Relaxed structures from a DFT study of one Sn atom on free-standing monolayer 1T-ZrS2 with two S vacancies, one in each face and as close as they can be

They can include metastable forms and reference structures, such as a clean host or a free molecule. Learned potentials proposed many of the starting structures, and made any amorphous part.

A slab (S30SnZr16), relaxed in r2SCAN+rVV10:
47
Lattice="14.7135 0 0 -7.3568 12.7423 0 0 0 17" pbc="T T F"
S 11.868 2.657 6.535
S 8.233 8.953 6.532
S 0.918 2.595 6.611
S 4.696 2.713 6.577
S -0.926 5.838 6.574
S 2.803 5.841 6.602
S 10.058 5.809 6.573
S -2.766 9.024 6.573
S 0.934 9.037 6.619
S -4.652 12.245 6.609
S -0.898 12.255 6.601
S 8.264 2.663 6.687
S 6.436 5.828 6.686
S 4.602 9.127 6.776
S 2.846 12.169 6.776
Zr 2.94 1.701 7.884
Zr -1.033 1.924 7.965
Zr 0.93 4.826 8.022
Zr 11.897 4.864 8.032
Zr 10.16 7.874 8.031
Zr -0.945 7.952 8.015
Zr -6.209 10.888 7.961
Zr -2.715 11.14 8.019
Zr 10.05 1.643 8.097
Zr 2.694 7.884 8.08
Zr 6.444 7.885 8.095
Zr 0.815 11.137 8.081
Zr 6.481 1.589 8.189
Zr 4.614 4.821 8.188
Zr 8.292 4.79 8.171
Zr 4.292 10.977 8.399
S 4.52 0.545 9.479
S 12.145 0.558 9.474
S 2.731 3.646 9.481
S -0.89 3.732 9.533
S -2.734 6.919 9.539
S 0.876 6.878 9.51
S -4.574 10.11 9.531
S -0.966 10.066 9.509
S 6.556 10.245 9.471
S 8.29 0.531 9.601
S 6.452 3.728 9.61
S 10.154 3.727 9.564
S 4.604 6.918 9.601
S 8.303 6.935 9.562
S 2.606 10.003 9.736
Sn 7.151 12.628 10.468

A slab (S30SnZr16, net moment 2 μB), relaxed in r2SCAN+rVV10:
47
Lattice="14.7135 0 0 -7.3568 12.7423 0 0 0 17" pbc="T T F"
S 0.795 2.607 6.544
S 4.812 2.78 6.501
S -4.703 12.131 6.543
S 11.932 2.633 6.746
S -0.983 5.826 6.654
S 2.792 5.843 6.666
S -2.805 8.983 6.654
S 0.917 9.028 6.696
S 8.243 9.019 6.743
S -0.903 12.243 6.666
S 8.355 2.687 6.781
S 10.101 5.834 6.764
S 6.502 5.895 6.781
S 4.611 9.097 6.831
S 2.826 12.191 6.832
Zr 2.89 1.67 7.543
Zr 0.888 4.817 8.018
Zr -2.744 11.107 8.018
Zr 6.491 1.649 8.146
Zr -0.978 1.762 8.131
Zr 4.67 4.801 8.146
Zr 2.708 7.889 8.136
Zr -0.942 7.954 8.11
Zr -6.324 11.017 8.127
Zr 0.828 11.148 8.136
Zr 11.922 4.833 8.217
Zr 10.143 7.912 8.216
Zr 10.099 1.601 8.28
Zr 8.312 4.801 8.309
Zr 6.433 7.948 8.278
Zr 4.357 11.012 8.429
S 4.415 0.597 9.419
S 2.722 3.529 9.418
S 8.22 0.514 9.646
S 12.115 0.515 9.588
S -0.823 3.674 9.617
S 6.401 3.699 9.644
S 0.887 6.833 9.564
S 4.552 6.866 9.646
S -0.999 10.099 9.563
S -4.591 10.198 9.615
S 6.501 10.237 9.587
S 10.153 3.71 9.726
S -2.728 6.924 9.663
S 8.286 6.942 9.726
S 2.617 10.008 9.735
Sn 2.078 1.203 10.499

A slab (S30SnZr16), relaxed in r2SCAN+rVV10:
47
Lattice="14.7135 0 0 -7.3568 12.7423 0 0 0 17" pbc="T T F"
S 11.892 2.673 6.549
S -0.917 5.84 6.548
S -2.76 9.032 6.548
S 8.259 8.966 6.55
S 0.931 2.587 6.578
S 4.721 2.728 6.568
S 2.832 5.843 6.569
S 10.086 5.826 6.571
S 0.948 9.044 6.584
S -4.655 12.258 6.579
S -0.883 12.276 6.569
S 8.293 2.679 6.663
S 6.464 5.846 6.663
S 4.635 9.121 6.723
S 2.857 12.2 6.723
Zr 2.963 1.714 7.864
Zr -1.001 1.915 7.955
Zr 0.953 4.838 7.983
Zr -2.799 4.868 8.029
Zr -4.542 7.887 8.029
Zr 2.7 7.891 8.043
Zr -0.929 7.961 7.981
Zr -6.201 10.921 7.957
Zr 0.825 11.138 8.043
Zr -2.693 11.152 7.983
Zr 10.06 1.644 8.085
Zr 6.451 7.895 8.085
Zr 6.503 1.601 8.157
Zr 4.636 4.835 8.157
Zr 8.305 4.797 8.173
Zr 4.299 10.98 8.317
S 4.526 0.547 9.458
S 12.157 0.537 9.456
S 2.735 3.65 9.459
S -0.877 3.725 9.509
S -2.724 6.924 9.514
S 0.88 6.877 9.481
S -4.57 10.124 9.511
S -0.963 10.069 9.481
S 6.541 10.264 9.457
S 8.289 0.512 9.566
S 6.446 3.724 9.59
S 10.161 3.72 9.56
S 4.586 6.926 9.566
S 8.3 6.943 9.56
S 2.617 10.009 9.673
Sn 7.174 12.64 10.452

A slab (S30SnZr16), relaxed in r2SCAN+rVV10:
47
Lattice="14.7135 0 0 -7.3568 12.7423 0 0 0 17" pbc="T T F"
Zr -5.041 10.243 6.716
S -4.355 12.608 6.778
S 8.036 8.482 6.863
S -2.867 9.054 7.058
S -0.786 12.357 7.086
S 4.763 2.814 7.175
S 10.051 5.675 7.199
S -0.989 5.828 7.244
S 0.857 9.042 7.201
S 0.819 2.631 7.284
S 11.947 2.619 7.296
S 8.327 2.656 7.336
S 6.372 5.744 7.336
S 2.733 5.823 7.26
S 4.491 9.085 7.314
S 2.83 12.187 7.36
Zr 2.979 1.79 8.386
Zr -2.696 11.373 8.415
Zr 9.949 7.824 8.544
Zr -1.067 8.032 8.59
Zr 0.808 11.167 8.632
Sn 7.867 11.812 8.576
Zr 0.88 4.852 8.69
Zr 11.854 4.872 8.734
Zr 2.625 7.911 8.666
Zr 6.368 7.929 8.688
Zr 6.513 1.624 8.773
Zr 10.102 1.565 8.821
Zr -1.014 1.873 8.787
Zr 8.232 4.74 8.838
Zr 4.596 4.849 8.852
Zr 4.306 10.944 8.988
S -4.888 10.34 9.325
S 4.472 0.59 10.017
S -1.052 10.174 10.006
S 6.471 10.161 9.991
S 12.112 0.463 10.115
S 2.684 3.644 10.095
S 0.779 6.948 10.113
S -2.849 6.96 10.091
S 8.257 0.506 10.221
S 10.119 3.71 10.229
S -0.942 3.78 10.242
S 8.223 6.945 10.174
S 4.519 6.962 10.202
S 6.401 3.716 10.276
S 2.538 10.01 10.284

A slab (S30SnZr16), relaxed in r2SCAN+rVV10:
47
Lattice="14.7135 0 0 -7.3568 12.7423 0 0 0 17" pbc="T T F"
Sn 0.202 0.113 6.533
S 4.749 2.737 7.264
S -0.947 5.805 7.435
S 2.754 5.823 7.4
S -2.799 9.013 7.435
S 0.905 9.013 7.39
S -0.933 12.209 7.399
S 0.8 2.495 7.529
S 11.928 2.63 7.469
S 8.322 2.674 7.491
S 10.09 5.821 7.46
S 6.48 5.863 7.491
S 8.245 9.008 7.468
S 4.626 9.095 7.522
S -4.792 12.182 7.527
S 2.836 12.195 7.521
Zr 3.063 1.764 8.603
Zr 2.743 7.919 8.812
Zr -0.936 7.95 8.828
Zr 0.876 11.152 8.812
Zr 6.541 1.603 8.92
Zr 0.911 4.855 8.903
Zr 4.663 4.856 8.92
Zr -2.694 11.097 8.901
Zr 10.071 1.601 8.982
Zr 13.564 1.853 9.039
Zr 8.302 4.789 8.984
Zr -2.804 4.866 8.968
Zr -4.541 7.875 8.968
Zr 6.426 7.914 8.981
Zr 8.39 10.814 9.037
Zr 4.416 11.041 9.117
S 4.509 0.57 10.223
S 2.752 3.614 10.223
S 0.919 6.912 10.313
S -0.908 10.077 10.312
S 8.254 0.486 10.399
S 12.009 0.496 10.393
S 6.422 3.703 10.381
S 10.122 3.717 10.427
S -2.702 6.931 10.426
S 4.552 6.899 10.399
S 8.284 6.901 10.427
S 2.661 10.027 10.423
S 6.439 10.145 10.392
S -0.877 3.79 10.467
S -4.51 10.083 10.466
